Relaxed structures: GaAs0.875P0.125/In0.125Al0.75Ga0.125P0.8125Sb0.1875 on GaAs(001)

Each layer is strained to the substrate's lattice, and an alloy is one quasirandom cell.

Bulk In0.125Al0.75Ga0.125P0.8125Sb0.1875, strained in its (001) plane (12 Al, 2 Ga, 2 In, 13 P and 3 Sb atoms), relaxed in r2SCAN+rVV10:
32
Lattice="7.9917 0 0 0 7.9917 0 0 0 11.23" pbc="T T T"
Ga 3.898 7.944 0.547
Al 0.111 7.974 0.56
Al 0.012 4.017 0.699
Al 3.975 4.028 0.676
P 5.981 4.044 2.033
P 2.001 4.112 1.958
P 2.013 7.863 1.972
Sb 5.976 7.984 2.086
In 2.08 2.017 3.324
Ga 2.001 5.938 3.442
Al 5.855 2.185 3.481
Al 6.004 5.847 3.598
P 3.954 5.858 4.835
P 4.02 2.165 4.92
P 0.058 5.92 4.908
Sb 7.939 2.015 5.005
In 3.905 7.986 6.219
Al 0.155 7.801 6.346
Al 3.971 4.033 6.373
Al 0.023 4.133 6.493
P 2.025 4.022 7.773
P 5.968 4.033 7.776
P 1.954 7.969 7.854
Sb 6.069 7.973 7.859
Al 1.985 2.04 9.129
Al 2.006 5.956 9.152
Al 5.999 2.161 9.266
Al 5.978 5.844 9.287
P 3.947 2.038 10.532
P 0.028 5.938 10.522
P 3.958 5.939 10.506
P 0.044 2.058 10.55

A superlattice of the two layers (17 Al, 21 As, 28 Ga, 3 In, 22 P and 5 Sb atoms), relaxed in r2SCAN:
96
Lattice="7.9917 0 0 0 7.9917 0 0 0 33.6394" pbc="T T T"
Ga 4.026 7.967 0.609
Ga 4.016 4.031 0.688
Ga 7.978 7.825 0.706
Ga 7.973 4.144 0.796
As 2.023 4.032 2.119
P 5.972 4.048 2.088
As 5.978 7.944 2.091
As 2.026 7.962 2.05
Ga 6 2.048 3.412
Ga 1.993 1.989 3.458
Ga 5.958 5.948 3.499
Ga 2.035 6.01 3.521
As 4.006 2.001 4.852
As 7.983 2.001 4.87
As 4.001 5.993 4.939
As 7.988 5.992 4.875
Ga 4.004 0.019 6.297
Ga 0.003 4.003 6.295
Ga 3.993 3.978 6.3
Ga 7.985 7.985 6.292
As 2.002 3.997 7.708
As 5.991 3.997 7.703
As 2.002 7.988 7.708
As 5.991 7.99 7.704
Ga 1.997 2.003 9.107
Ga 5.995 1.995 9.096
Ga 2.044 5.985 9.141
Ga 5.949 5.996 9.122
As 4.004 1.999 10.499
As 7.984 2 10.501
P 4.008 5.987 10.501
As 7.981 5.99 10.502
Ga 0.003 0.003 11.899
Ga 4.049 4.034 11.875
Ga 7.936 3.991 11.912
Ga 3.994 7.946 11.857
As 2.004 3.994 13.231
As 5.985 0.006 13.276
P 5.986 3.988 13.276
As 2.007 7.988 13.294
Ga 6 5.953 14.614
Ga 2.014 2.031 14.672
Ga 5.979 2.037 14.672
Ga 1.985 5.956 14.656
As 4.005 5.95 16.009
As 0.012 2.023 16.089
As 3.985 2.022 16.12
As 7.975 5.968 16.054
Ga 3.911 7.924 17.415
Al 0.113 7.971 17.442
Al 4.018 4.047 17.525
Al 7.965 4.018 17.527
P 1.998 4.125 18.755
P 2.023 7.856 18.83
P 5.987 4.049 18.908
Sb 5.979 7.978 18.961
In 2.079 2.035 20.148
Al 5.852 2.182 20.34
Ga 1.999 5.929 20.281
Al 6.007 5.848 20.468
P 3.948 5.853 21.683
Sb 7.946 2.017 21.842
P 4.008 2.166 21.762
P 0.063 5.916 21.758
In 3.901 7.986 23.062
Al 3.968 4.031 23.215
Al 0.157 7.804 23.183
Al 0.023 4.13 23.333
P 2.021 4.02 24.606
P 5.968 4.031 24.61
P 1.948 7.97 24.693
Sb 6.071 7.973 24.699
Al 1.979 2.043 25.958
Al 1.998 5.952 25.981
Al 5.999 2.165 26.102
Al 5.98 5.838 26.123
P 3.95 5.934 27.324
P 3.939 2.045 27.352
P 0.046 2.07 27.383
P 0.031 5.927 27.361
Ga 3.89 7.945 28.578
Al 0.116 7.979 28.598
Al 3.953 4.031 28.73
Al 0.023 4.015 28.788
P 2.014 7.87 30.006
P 5.954 4.043 30.076
P 2.015 4.109 30.072
Sb 5.974 7.987 30.094
In 2.121 1.981 31.411
Al 5.83 2.17 31.498
Ga 2.007 5.986 31.516
Al 5.983 5.864 31.608
P 0.012 5.952 32.906
P 3.982 5.97 32.911
P 4.062 2.034 33.015
Sb 7.914 2.02 32.996
